Relaxed structures from a DFT study of the fcc Rh(111) / 11 atomic planes of N-terminated rock-salt TiN(111) / fcc Rh(111) junction

They can include metastable forms and reference structures, such as a clean host or a free molecule. Learned potentials proposed many of the starting structures, and made any amorphous part.

The stack (N42Rh90Ti35), relaxed in r2SCAN under constraints:
167
Lattice="8.0143 0 0 -4.0072 6.9406 0 0 0 47" pbc="T T F"
Rh 0 1.542 6.5
Rh 2.671 1.542 6.5
Rh 5.343 1.542 6.5
Rh -1.336 3.856 6.5
Rh 1.336 3.856 6.5
Rh 4.007 3.856 6.5
Rh -2.671 6.169 6.5
Rh 0 6.169 6.5
Rh 2.671 6.169 6.5
Rh 1.336 0.771 8.702
Rh 4.007 0.771 8.702
Rh 6.679 0.771 8.702
Rh 0 3.085 8.702
Rh 2.671 3.085 8.702
Rh 5.343 3.085 8.702
Rh -1.336 5.398 8.702
Rh 1.336 5.398 8.702
Rh 4.007 5.398 8.702
Rh 2.672 0.001 10.877
Rh 5.342 0.001 10.877
Rh 8.008 0 10.885
Rh 1.335 2.307 10.883
Rh 4.007 2.312 10.877
Rh 6.673 2.317 10.882
Rh -2.668 4.633 10.884
Rh 0.007 4.631 10.881
Rh 2.675 4.623 10.884
Rh 0.029 1.535 13.088
Rh 5.355 1.532 13.08
Rh 2.676 1.56 13.077
Rh -1.356 3.837 13.086
Rh 1.327 3.887 13.09
Rh 3.989 3.859 13.095
Rh -2.66 6.153 13.096
Rh -0.014 6.167 13.077
Rh 2.684 6.188 13.096
Rh 4.005 0.772 15.182
Rh -0.003 3.082 15.215
Rh 1.417 0.721 15.31
Rh 6.755 0.822 15.342
Rh 5.26 3.043 15.305
Rh 2.592 3.127 15.334
Rh -1.323 5.309 15.337
Rh 4.012 5.399 15.263
Rh 1.346 5.496 15.308
N 2.287 0.477 17.154
N -0.561 1.477 17.156
N 4.649 2.462 17.167
N 1.742 3.399 17.17
N -1.079 4.427 17.163
N 4.038 5.415 17.246
N 1.18 6.364 17.159
Ti 0.585 0.147 18.087
Ti 5.756 1.101 18.068
Ti 2.912 2.115 18.068
Ti 5.211 4.101 18.088
Ti 2.315 5.056 18.09
Ti -0.554 6.086 18.063
Ti 0.031 3.101 18.155
N 4.041 0.786 19.431
N -2.25 5.746 19.45
N 2.893 6.742 19.449
N 1.176 1.775 19.451
N 6.33 2.774 19.453
N 3.468 3.757 19.452
N 0.611 4.752 19.451
Ti 2.317 0.465 20.627
Ti 4.624 2.444 20.625
Ti 1.757 3.425 20.65
Ti 4.043 5.413 20.64
Ti 1.178 6.398 20.624
Ti -0.548 1.445 20.651
Ti -1.104 4.433 20.651
N 0.607 0.126 21.838
N 5.756 1.117 21.84
N 2.902 2.107 21.838
N 0.034 3.1 21.844
N 5.184 4.091 21.84
N 2.325 5.085 21.841
N -0.538 6.077 21.837
Ti 4.044 0.781 23.048
Ti 1.178 1.779 23.057
Ti 6.329 2.776 23.067
Ti 3.466 3.758 23.056
Ti 0.609 4.753 23.06
Ti -2.259 5.745 23.053
Ti 2.899 6.739 23.056
N 2.325 0.457 24.27
N -0.544 1.449 24.276
N 4.617 2.442 24.274
N 1.752 3.432 24.275
N -1.11 4.42 24.275
N 4.041 5.412 24.274
N 1.181 6.407 24.273
Ti 0.603 0.133 25.466
Ti 5.75 1.117 25.49
Ti 2.909 2.109 25.464
Ti 0.041 3.089 25.485
Ti 5.189 4.1 25.49
Ti 2.322 5.086 25.471
Ti -0.547 6.065 25.46
N 4.041 0.782 26.663
N 1.181 1.78 26.663
N 6.33 2.77 26.683
N 3.472 3.756 26.662
N 0.601 4.755 26.66
N -2.26 5.747 26.665
N 2.903 6.741 26.665
Ti 2.323 0.456 27.957
Ti 1.774 3.415 28.02
Ti -1.086 4.414 28.042
Ti 4.051 5.44 28.023
Ti 1.151 6.4 28.017
Ti -0.553 1.432 28.05
Ti 4.615 2.464 28.057
N 5.722 1.095 28.949
N 2.908 2.091 28.949
N 0.075 3.08 28.935
N 5.19 4.136 28.946
N 2.322 5.086 28.868
N 0.625 0.147 28.978
N -0.561 6.073 28.962
Rh 7.691 0.428 30.78
Rh 5.038 0.477 30.788
Rh 3.545 2.695 30.785
Rh 0.856 2.821 30.804
Rh 4.933 4.974 30.796
Rh -0.421 5.152 30.784
Rh 2.262 0.442 30.886
Rh 6.27 2.756 30.925
Rh 2.275 5.069 30.854
Rh 0.942 1.233 33.026
Rh 3.614 1.194 33.02
Rh 6.304 1.203 33.026
Rh 2.261 3.528 33.017
Rh 4.915 3.509 33.031
Rh -0.41 3.559 33.029
Rh -1.759 5.84 33.029
Rh 0.94 5.849 33.016
Rh 3.61 5.834 33.017
Rh -0.407 1.979 35.233
Rh 2.264 1.982 35.226
Rh 4.935 1.989 35.235
Rh -1.732 4.298 35.236
Rh 0.931 4.295 35.226
Rh 3.608 4.299 35.226
Rh -3.071 6.609 35.228
Rh -0.402 6.617 35.227
Rh 2.266 6.615 35.226
Rh 2.269 0.442 37.409
Rh 4.94 0.442 37.409
Rh 7.611 0.442 37.409
Rh 0.933 2.756 37.409
Rh 3.604 2.756 37.409
Rh 6.276 2.756 37.409
Rh -0.403 5.069 37.409
Rh 2.269 5.069 37.409
Rh 4.94 5.069 37.409
Rh 0.933 1.213 39.611
Rh 3.604 1.213 39.611
Rh 6.276 1.213 39.611
Rh -0.403 3.527 39.611
Rh 2.269 3.527 39.611
Rh 4.94 3.527 39.611
Rh -1.739 5.84 39.611
Rh 0.933 5.84 39.611
Rh 3.604 5.84 39.611

The stack (N42Rh90Ti35), relaxed in r2SCAN under constraints:
167
Lattice="8.0143 0 0 -4.0072 6.9406 0 0 0 47" pbc="T T F"
Rh 0 1.542 6.5
Rh 2.671 1.542 6.5
Rh 5.343 1.542 6.5
Rh -1.336 3.856 6.5
Rh 1.336 3.856 6.5
Rh 4.007 3.856 6.5
Rh -2.671 6.169 6.5
Rh 0 6.169 6.5
Rh 2.671 6.169 6.5
Rh 1.336 0.771 8.702
Rh 4.007 0.771 8.702
Rh 6.679 0.771 8.702
Rh 0 3.085 8.702
Rh 2.671 3.085 8.702
Rh 5.343 3.085 8.702
Rh -1.336 5.398 8.702
Rh 1.336 5.398 8.702
Rh 4.007 5.398 8.702
Rh -0.001 0.002 10.879
Rh 2.677 0.01 10.88
Rh 5.349 0.003 10.876
Rh -1.338 2.319 10.878
Rh 1.331 2.315 10.883
Rh 4.007 2.314 10.875
Rh -2.668 4.627 10.878
Rh 0.003 4.633 10.887
Rh 2.675 4.619 10.888
Rh 2.695 1.541 13.098
Rh 5.347 1.545 13.074
Rh 0.02 1.552 13.082
Rh -1.338 3.836 13.094
Rh 1.36 3.867 13.111
Rh 4.004 3.869 13.08
Rh -2.672 6.169 13.075
Rh -0.012 6.164 13.072
Rh 2.672 6.199 13.086
Rh 4.031 0.707 15.285
Rh 1.376 0.756 15.252
Rh 6.729 0.859 15.293
Rh 0.061 3.108 15.307
Rh 5.291 3.092 15.252
Rh -1.377 5.347 15.282
Rh 1.318 5.434 15.282
Rh 3.971 5.439 15.27
Rh 2.684 3.094 15.352
N 4.057 2.713 17.047
N 6.954 1.677 17.144
N 1.202 3.657 17.064
N 0.658 6.616 17.052
N 1.759 0.724 17.203
N -1.605 4.684 17.169
N 3.503 5.625 17.197
Ti 5.213 1.356 17.968
Ti 4.684 4.334 18.034
Ti -1.07 6.338 18.036
Ti 0.059 0.344 18.058
Ti 2.352 2.372 18.096
Ti -0.487 3.328 18.098
Ti 1.775 5.312 18.106
N 6.36 0.04 19.404
N 3.52 1.027 19.388
N 0.648 2.026 19.42
N 5.788 3.01 19.389
N 2.926 3.999 19.404
N 0.075 4.997 19.41
N -2.789 5.986 19.422
Ti 1.776 0.701 20.605
Ti 6.936 1.679 20.59
Ti 4.083 2.688 20.576
Ti 1.214 3.677 20.625
Ti -1.631 4.671 20.598
Ti 3.507 5.639 20.603
Ti 0.639 6.659 20.587
N 0.07 0.369 21.802
N 5.225 1.362 21.796
N 2.367 2.349 21.802
N -0.507 3.338 21.803
N 4.652 4.333 21.801
N 1.788 5.329 21.803
N -1.074 6.32 21.797
Ti 6.376 0.033 23.017
Ti 3.512 1.024 23.012
Ti 0.643 2.03 23.022
Ti 5.792 3.015 23.017
Ti 2.931 3.998 23.023
Ti 0.068 4.997 23.014
Ti -2.79 5.992 23.01
N 1.782 0.701 24.23
N 6.94 1.692 24.236
N 4.081 2.683 24.232
N 1.216 3.671 24.236
N -1.645 4.661 24.231
N 3.506 5.656 24.232
N 0.649 6.654 24.23
Ti 0.058 0.371 25.448
Ti 5.227 1.371 25.449
Ti 2.38 2.343 25.435
Ti 4.65 4.347 25.43
Ti 1.769 5.32 25.423
Ti -1.076 6.317 25.408
Ti -0.493 3.334 25.456
N 6.367 0.046 26.629
N 3.506 1.025 26.626
N 0.639 2.026 26.644
N 5.801 3.001 26.646
N 2.933 4.002 26.606
N 0.064 5.006 26.627
N -2.78 5.986 26.616
Ti 1.78 0.673 27.935
Ti -1.626 4.687 27.936
Ti 0.626 6.656 27.925
Ti 4.094 2.695 27.999
Ti 1.236 3.644 27.992
Ti 3.478 5.654 27.968
Ti 6.929 1.7 28.072
N 4.656 4.374 28.832
N 1.765 5.316 28.835
N 0.064 0.342 28.881
N 2.392 2.326 28.869
N 5.19 1.342 28.981
N -0.473 3.385 28.965
N -1.087 6.32 29
Rh 1.848 0.147 30.739
Rh 4.516 0.188 30.727
Rh 7.25 0.16 30.732
Rh -0.9 4.756 30.674
Rh 5.778 2.414 30.755
Rh 0.43 2.537 30.751
Rh 3.073 2.477 30.753
Rh 4.472 4.741 30.781
Rh 1.81 4.837 30.768
Rh 0.496 0.946 32.925
Rh 5.822 0.915 32.945
Rh -0.888 3.261 32.921
Rh -2.203 5.556 32.942
Rh 0.456 5.577 32.932
Rh 3.145 5.567 32.949
Rh 3.143 0.935 32.958
Rh 4.463 3.237 32.954
Rh 1.798 3.262 32.95
Rh -0.874 1.709 35.148
Rh 1.792 1.7 35.148
Rh -2.196 4.019 35.146
Rh 0.466 4.018 35.149
Rh 3.134 4.018 35.145
Rh -3.54 6.333 35.145
Rh -0.868 6.332 35.15
Rh 1.798 6.341 35.143
Rh 4.468 1.709 35.152
Rh 1.799 0.164 37.326
Rh 4.47 0.164 37.326
Rh 7.141 0.164 37.326
Rh 0.463 2.478 37.326
Rh 3.134 2.478 37.326
Rh 5.806 2.478 37.326
Rh -0.873 4.791 37.326
Rh 1.799 4.791 37.326
Rh 4.47 4.791 37.326
Rh 0.463 0.935 39.528
Rh 3.134 0.935 39.528
Rh 5.806 0.935 39.528
Rh -0.873 3.249 39.528
Rh 1.799 3.249 39.528
Rh 4.47 3.249 39.528
Rh -2.209 5.563 39.528
Rh 0.463 5.563 39.528
Rh 3.134 5.563 39.528

The stack (N42Rh90Ti35), relaxed in r2SCAN under constraints:
167
Lattice="8.0143 0 0 -4.0072 6.9406 0 0 0 47" pbc="T T F"
Rh 0 1.542 6.5
Rh 2.671 1.542 6.5
Rh 5.343 1.542 6.5
Rh -1.336 3.856 6.5
Rh 1.336 3.856 6.5
Rh 4.007 3.856 6.5
Rh -2.671 6.169 6.5
Rh 0 6.169 6.5
Rh 2.671 6.169 6.5
Rh 1.336 0.771 8.702
Rh 4.007 0.771 8.702
Rh 6.679 0.771 8.702
Rh 0 3.085 8.702
Rh 2.671 3.085 8.702
Rh 5.343 3.085 8.702
Rh -1.336 5.398 8.702
Rh 1.336 5.398 8.702
Rh 4.007 5.398 8.702
Rh 0.004 0.006 10.885
Rh 2.678 0.003 10.882
Rh 1.337 2.314 10.876
Rh 4.006 2.314 10.877
Rh 6.674 2.313 10.884
Rh -0.001 4.62 10.882
Rh 2.671 4.626 10.876
Rh 5.337 4.63 10.884
Rh 1.339 6.936 10.884
Rh 0.009 1.524 13.096
Rh 2.656 1.541 13.08
Rh 5.355 1.558 13.094
Rh -1.306 3.849 13.09
Rh 4.02 3.844 13.076
Rh 1.339 3.87 13.078
Rh -2.692 6.149 13.089
Rh -0.008 6.197 13.086
Rh 2.652 6.168 13.095
Rh 2.676 3.089 15.184
Rh -1.339 5.402 15.218
Rh 1.342 0.681 15.341
Rh 6.677 0.765 15.262
Rh 4.013 0.863 15.302
Rh 0.078 3.026 15.308
Rh 5.418 3.13 15.334
Rh 1.252 5.432 15.333
Rh 3.927 5.353 15.311
N 3.283 4.701 17.149
N -2.44 6.667 17.148
N 6.686 0.717 17.244
N 3.821 1.663 17.17
N 0.922 2.716 17.156
N -1.927 3.713 17.17
N 0.373 5.644 17.164
Ti 4.962 0.358 18.086
Ti 2.087 1.384 18.069
Ti -0.779 2.389 18.086
Ti 4.39 3.341 18.066
Ti 1.549 4.358 18.056
Ti 3.848 6.34 18.088
Ti -1.332 5.346 18.155
N 0.393 1.042 19.448
N 2.676 3.028 19.429
N -0.19 4.016 19.449
N 4.964 5.015 19.447
N 2.101 5.995 19.447
N 3.252 0.052 19.451
N 5.535 2.039 19.452
Ti 6.686 0.717 20.64
Ti 3.815 1.693 20.626
Ti 0.951 2.704 20.623
Ti -1.917 3.687 20.648
Ti 3.259 4.683 20.62
Ti 0.397 5.661 20.648
Ti -2.471 6.669 20.649
N 4.967 0.383 21.834
N 2.103 1.379 21.838
N -0.755 2.364 21.838
N 4.391 3.355 21.838
N 1.533 4.344 21.838
N -1.331 5.34 21.842
N 3.819 6.33 21.839
Ti 5.544 2.031 23.047
Ti 2.68 3.031 23.048
Ti 2.097 5.999 23.049
Ti 3.254 0.054 23.054
Ti 0.392 1.041 23.056
Ti -0.196 4.013 23.062
Ti 4.964 5.014 23.059
N 6.689 0.717 24.269
N 3.815 1.707 24.267
N 0.959 2.696 24.274
N -1.903 3.688 24.272
N 3.248 4.676 24.269
N 0.389 5.662 24.27
N -2.477 6.664 24.272
Ti 4.964 0.38 25.443
Ti 2.09 1.372 25.488
Ti -0.755 2.374 25.496
Ti 4.413 3.344 25.465
Ti 1.539 4.336 25.487
Ti -1.33 5.356 25.471
Ti 3.809 6.322 25.468
N 4.968 5.01 26.643
N 3.255 0.052 26.66
N 0.394 1.053 26.684
N 5.535 2.024 26.663
N 2.671 3.022 26.669
N -0.185 4.008 26.683
N 2.1 6.011 26.655
Ti 6.656 0.717 27.965
Ti 3.823 1.679 27.958
Ti -1.887 3.715 28.034
Ti 3.267 4.65 28.012
Ti 0.415 5.677 27.973
Ti -2.498 6.667 28.032
Ti 0.956 2.683 28.117
N 4.419 3.335 28.877
N 1.56 4.363 28.938
N -1.323 5.383 28.894
N 3.785 6.316 28.869
N 4.966 0.374 29.042
N 2.138 1.349 29.004
N -0.809 2.362 29.005
Rh 6.305 1.282 30.716
Rh 0.994 1.282 30.777
Rh 3.563 1.301 30.766
Rh -0.452 3.535 30.794
Rh 4.875 3.584 30.802
Rh 2.202 3.685 30.765
Rh -1.73 5.853 30.798
Rh 0.902 5.941 30.769
Rh 3.623 5.936 30.816
Rh -0.418 2.031 32.963
Rh 4.918 2.041 32.972
Rh 2.267 2.075 32.972
Rh -1.765 4.357 32.988
Rh 0.893 4.388 32.961
Rh 3.582 4.375 32.985
Rh -3.079 6.681 32.988
Rh -0.421 6.684 32.99
Rh 2.254 6.69 32.977
Rh 2.252 0.51 35.185
Rh 4.924 0.515 35.185
Rh 7.591 0.521 35.18
Rh 0.914 2.825 35.183
Rh 3.581 2.82 35.179
Rh 6.257 2.828 35.186
Rh -0.41 5.136 35.185
Rh 2.252 5.14 35.183
Rh 4.924 5.139 35.182
Rh 0.915 1.286 37.362
Rh 3.587 1.286 37.362
Rh 6.258 1.286 37.362
Rh -0.42 3.6 37.362
Rh 2.251 3.6 37.362
Rh 4.923 3.6 37.362
Rh -1.756 5.913 37.362
Rh 0.915 5.913 37.362
Rh 3.587 5.913 37.362
Rh -0.42 2.057 39.564
Rh 2.251 2.057 39.564
Rh 4.923 2.057 39.564
Rh -1.756 4.371 39.564
Rh 0.915 4.371 39.564
Rh 3.587 4.371 39.564
Rh -3.092 6.684 39.564
Rh -0.42 6.684 39.564
Rh 2.251 6.684 39.564

The stack (N42Rh89Ti35), relaxed in r2SCAN under constraints:
166
Lattice="8.0143 0 0 -4.0072 6.9406 0 0 0 47" pbc="T T F"
Rh 0 1.542 6.5
Rh 2.671 1.542 6.5
Rh 5.343 1.542 6.5
Rh -1.336 3.856 6.5
Rh 1.336 3.856 6.5
Rh 4.007 3.856 6.5
Rh -2.671 6.169 6.5
Rh 0 6.169 6.5
Rh 2.671 6.169 6.5
Rh 1.336 0.771 8.702
Rh 4.007 0.771 8.702
Rh 6.679 0.771 8.702
Rh 0 3.085 8.702
Rh 2.671 3.085 8.702
Rh 5.343 3.085 8.702
Rh -1.336 5.398 8.702
Rh 1.336 5.398 8.702
Rh 4.007 5.398 8.702
Rh 2.667 0.001 10.876
Rh 5.346 0.004 10.885
Rh 8.008 0.002 10.883
Rh -1.333 2.315 10.877
Rh 1.335 2.312 10.878
Rh 4.006 2.312 10.878
Rh 0.003 4.634 10.879
Rh 2.67 4.623 10.883
Rh 5.345 4.622 10.877
Rh 2.718 1.534 13.089
Rh 0.029 1.57 13.089
Rh 5.365 1.553 13.084
Rh -1.335 3.829 13.097
Rh 1.313 3.827 13.095
Rh 3.985 3.891 13.084
Rh 0.003 6.131 13.092
Rh -2.68 6.168 13.076
Rh 2.648 6.203 13.111
Rh 1.439 0.776 15.237
Rh 2.612 3.068 15.24
Rh -1.369 5.314 15.219
Rh 3.938 5.509 15.241
Rh 4.144 0.65 15.28
Rh 6.837 1.061 15.281
Rh 5.217 3.119 15.271
Rh 1.221 5.195 15.316
N 1.422 3.96 16.998
N -0.886 1.984 17.067
N 4.24 2.981 17.092
N 0.807 6.92 17.084
N 1.938 1.016 17.154
N -1.441 4.964 17.167
N 3.68 5.902 17.162
Ti 0.227 0.646 17.989
Ti 5.396 1.648 17.969
Ti -0.295 3.607 17.983
Ti 4.85 4.609 18.028
Ti 1.955 5.606 18.048
Ti -0.912 6.637 18.026
Ti 2.53 2.666 18.079
N 6.542 0.33 19.373
N 3.687 1.32 19.37
N 0.815 2.325 19.371
N 5.974 3.291 19.371
N 3.109 4.292 19.388
N 0.26 5.28 19.378
N -2.614 6.278 19.396
Ti -0.89 1.975 20.547
Ti 4.822 0.01 20.56
Ti 1.953 0.988 20.575
Ti 4.262 2.97 20.567
Ti 1.392 3.972 20.584
Ti -1.448 4.951 20.567
Ti 3.69 5.927 20.569
N 0.246 0.659 21.771
N 5.406 1.649 21.769
N 2.542 2.639 21.774
N -0.327 3.628 21.77
N 4.832 4.625 21.771
N 1.968 5.619 21.771
N -0.894 6.606 21.766
Ti 6.553 0.323 22.989
Ti 3.685 1.311 22.986
Ti 0.819 2.32 22.991
Ti 5.966 3.304 22.983
Ti 3.114 4.288 22.995
Ti 0.25 5.284 22.986
Ti -2.609 6.286 22.977
N 4.835 0.003 24.201
N 1.96 0.99 24.202
N -0.894 1.978 24.206
N 4.26 2.971 24.203
N 1.395 3.962 24.206
N -1.466 4.95 24.2
N 3.684 5.947 24.203
Ti 0.244 0.652 25.429
Ti 5.411 1.662 25.416
Ti 2.551 2.635 25.397
Ti -0.316 3.619 25.42
Ti 4.828 4.645 25.398
Ti 1.95 5.608 25.404
Ti -0.888 6.604 25.379
N 6.554 0.329 26.614
N 3.678 1.311 26.586
N 0.809 2.313 26.618
N 5.983 3.301 26.599
N 3.111 4.295 26.577
N 0.246 5.288 26.596
N -2.6 6.278 26.597
Ti 4.81 0.018 27.91
Ti 1.976 0.962 27.904
Ti 4.268 2.997 27.94
Ti -1.452 4.967 27.892
Ti -0.881 1.984 28.045
Ti 1.397 3.942 27.965
Ti 3.648 5.942 27.967
N 2.57 2.617 28.802
N 4.832 4.65 28.807
N 1.927 5.6 28.838
N 0.274 0.612 28.938
N 5.381 1.671 28.853
N -0.322 3.67 28.951
N -0.887 6.616 28.97
Rh 1.655 0.308 30.641
Rh 4.311 0.232 30.708
Rh 7.084 0.265 30.728
Rh 5.626 2.488 30.702
Rh 0.3 2.638 30.721
Rh -0.997 4.846 30.7
Rh 1.709 4.945 30.725
Rh 4.383 4.861 30.736
Rh 2.969 2.602 30.753
Rh 0.357 1.046 32.893
Rh 3.003 1.035 32.913
Rh 5.674 1.003 32.896
Rh -1.023 3.347 32.913
Rh 4.344 3.342 32.919
Rh 1.67 3.362 32.924
Rh -2.316 5.664 32.902
Rh 0.335 5.657 32.928
Rh 3.024 5.66 32.922
Rh -0.996 1.805 35.118
Rh 1.667 1.796 35.115
Rh 4.344 1.804 35.117
Rh -2.325 4.117 35.113
Rh 0.341 4.12 35.122
Rh 3.009 4.121 35.116
Rh -3.672 6.431 35.12
Rh -1.001 6.431 35.119
Rh 1.672 6.441 35.119
Rh 1.673 0.262 37.296
Rh 4.344 0.262 37.296
Rh 7.015 0.262 37.296
Rh 0.337 2.576 37.296
Rh 3.008 2.576 37.296
Rh 5.68 2.576 37.296
Rh -0.999 4.889 37.296
Rh 1.673 4.889 37.296
Rh 4.344 4.889 37.296
Rh 0.337 1.033 39.498
Rh 3.008 1.033 39.498
Rh 5.68 1.033 39.498
Rh -0.999 3.347 39.498
Rh 1.673 3.347 39.498
Rh 4.344 3.347 39.498
Rh -2.335 5.661 39.498
Rh 0.337 5.661 39.498
Rh 3.008 5.661 39.498

The stack (N42Rh89Ti35), relaxed in r2SCAN under constraints:
166
Lattice="8.0143 0 0 -4.0072 6.9406 0 0 0 47" pbc="T T F"
Rh 0 1.542 6.5
Rh 2.671 1.542 6.5
Rh 5.343 1.542 6.5
Rh -1.336 3.856 6.5
Rh 1.336 3.856 6.5
Rh 4.007 3.856 6.5
Rh -2.671 6.169 6.5
Rh 0 6.169 6.5
Rh 2.671 6.169 6.5
Rh 1.336 0.771 8.702
Rh 4.007 0.771 8.702
Rh 6.679 0.771 8.702
Rh 0 3.085 8.702
Rh 2.671 3.085 8.702
Rh 5.343 3.085 8.702
Rh -1.336 5.398 8.702
Rh 1.336 5.398 8.702
Rh 4.007 5.398 8.702
Rh 2.677 0.002 10.88
Rh 5.346 0.002 10.879
Rh 1.331 2.315 10.881
Rh 4.009 2.316 10.88
Rh 6.675 2.311 10.881
Rh -2.668 4.623 10.88
Rh -0.004 4.627 10.879
Rh 2.674 4.623 10.878
Rh 4.009 6.934 10.881
Rh 2.694 1.53 13.088
Rh 0 1.568 13.088
Rh 5.323 1.569 13.105
Rh -1.348 3.826 13.106
Rh 1.383 3.857 13.084
Rh 4.04 3.86 13.107
Rh -0.022 6.128 13.087
Rh -2.692 6.156 13.088
Rh 2.649 6.21 13.086
Rh 1.334 0.771 15.238
Rh 6.644 0.95 15.246
Rh 2.839 3.022 15.245
Rh -1.474 5.28 15.248
Rh 1.338 5.397 15.207
Rh 3.99 0.66 15.297
Rh 0.102 3.126 15.296
Rh 3.922 5.465 15.298
N 6.482 1.739 17.103
N 3.591 2.761 17.105
N 0.732 3.776 17.116
N -2.095 4.755 17.102
N 3.024 5.696 17.112
N 0.215 6.724 17.116
N 1.325 0.772 17.209
Ti 7.608 0.418 18.036
Ti 4.754 1.454 18.006
Ti 1.883 2.447 18.037
Ti -0.982 3.401 18.002
Ti 4.207 4.402 18.006
Ti -1.511 6.391 18.038
Ti 1.325 5.399 18.113
N 5.911 0.111 19.402
N 3.048 1.103 19.405
N 0.173 2.099 19.404
N 5.331 3.085 19.383
N 2.464 4.069 19.402
N -0.398 5.075 19.401
N -3.26 6.052 19.404
Ti 1.323 0.772 20.59
Ti 6.474 1.749 20.575
Ti 3.6 2.764 20.576
Ti 0.733 3.743 20.599
Ti -2.098 4.744 20.576
Ti 3.051 5.717 20.599
Ti 0.183 6.738 20.6
N 7.619 0.443 21.789
N 4.759 1.437 21.791
N 1.898 2.423 21.788
N -0.972 3.414 21.791
N 4.188 4.404 21.791
N 1.323 5.398 21.794
N -1.541 6.388 21.788
Ti 5.909 0.109 23.015
Ti 3.043 1.094 23.002
Ti 0.184 2.1 23.002
Ti 5.33 3.085 23.006
Ti 2.463 4.071 23.015
Ti -0.398 5.075 23.014
Ti -3.265 6.061 23.002
N 1.323 0.771 24.221
N 6.472 1.766 24.225
N 3.617 2.756 24.225
N 0.747 3.747 24.227
N -2.113 4.733 24.225
N 3.041 5.726 24.227
N 0.18 6.723 24.227
Ti 7.611 0.449 25.415
Ti 4.743 1.429 25.44
Ti 1.907 2.426 25.415
Ti -0.958 3.404 25.441
Ti 4.189 4.419 25.44
Ti 1.323 5.397 25.422
Ti -1.543 6.378 25.415
N 5.906 0.115 26.614
N 3.041 1.097 26.615
N 0.181 2.096 26.615
N 5.33 3.085 26.633
N 2.471 4.071 26.614
N -0.401 5.068 26.615
N -3.261 6.06 26.614
Ti 1.323 0.77 27.907
Ti 6.457 1.755 28.001
Ti 3.614 2.772 28
Ti 0.77 3.725 27.978
Ti -2.097 4.726 28.001
Ti 3.046 5.756 27.978
Ti 0.151 6.712 27.977
N 1.323 5.397 28.82
N 7.631 0.471 28.902
N 4.722 1.41 28.905
N 1.917 2.397 28.903
N -0.93 3.394 28.908
N 4.184 4.448 28.904
N -1.573 6.384 28.905
Rh 6.756 0.728 30.731
Rh 2.593 3.029 30.728
Rh -1.348 5.482 30.729
Rh 4.087 0.808 30.759
Rh -0.083 3.132 30.758
Rh 3.997 5.298 30.76
Rh 1.331 5.394 30.804
Rh 1.333 0.766 30.85
Rh 5.339 3.079 30.885
Rh 2.688 0.015 32.979
Rh 1.303 2.315 32.979
Rh 3.991 2.319 32.99
Rh 6.671 2.292 32.989
Rh -2.66 4.625 32.99
Rh -0.013 4.639 32.971
Rh 2.656 4.604 32.971
Rh 1.351 6.934 32.972
Rh 4.011 6.906 32.979
Rh -0.003 1.544 35.185
Rh 2.673 1.534 35.185
Rh 5.339 1.538 35.192
Rh -1.341 3.85 35.191
Rh 4.004 3.85 35.191
Rh 1.337 3.851 35.183
Rh -2.682 6.161 35.186
Rh -0.007 6.159 35.183
Rh 2.664 6.169 35.183
Rh 1.331 0.766 37.367
Rh 4.002 0.766 37.367
Rh 6.674 0.766 37.367
Rh -0.005 3.08 37.367
Rh 2.667 3.08 37.367
Rh 5.338 3.08 37.367
Rh -1.341 5.393 37.367
Rh 1.331 5.393 37.367
Rh 4.002 5.393 37.367
Rh 1.331 2.309 39.569
Rh 4.002 2.309 39.569
Rh 6.674 2.309 39.569
Rh -0.005 4.622 39.569
Rh 2.667 4.622 39.569
Rh 5.338 4.622 39.569
Rh -1.341 6.936 39.569
Rh 1.331 6.936 39.569
Rh 4.002 6.936 39.569
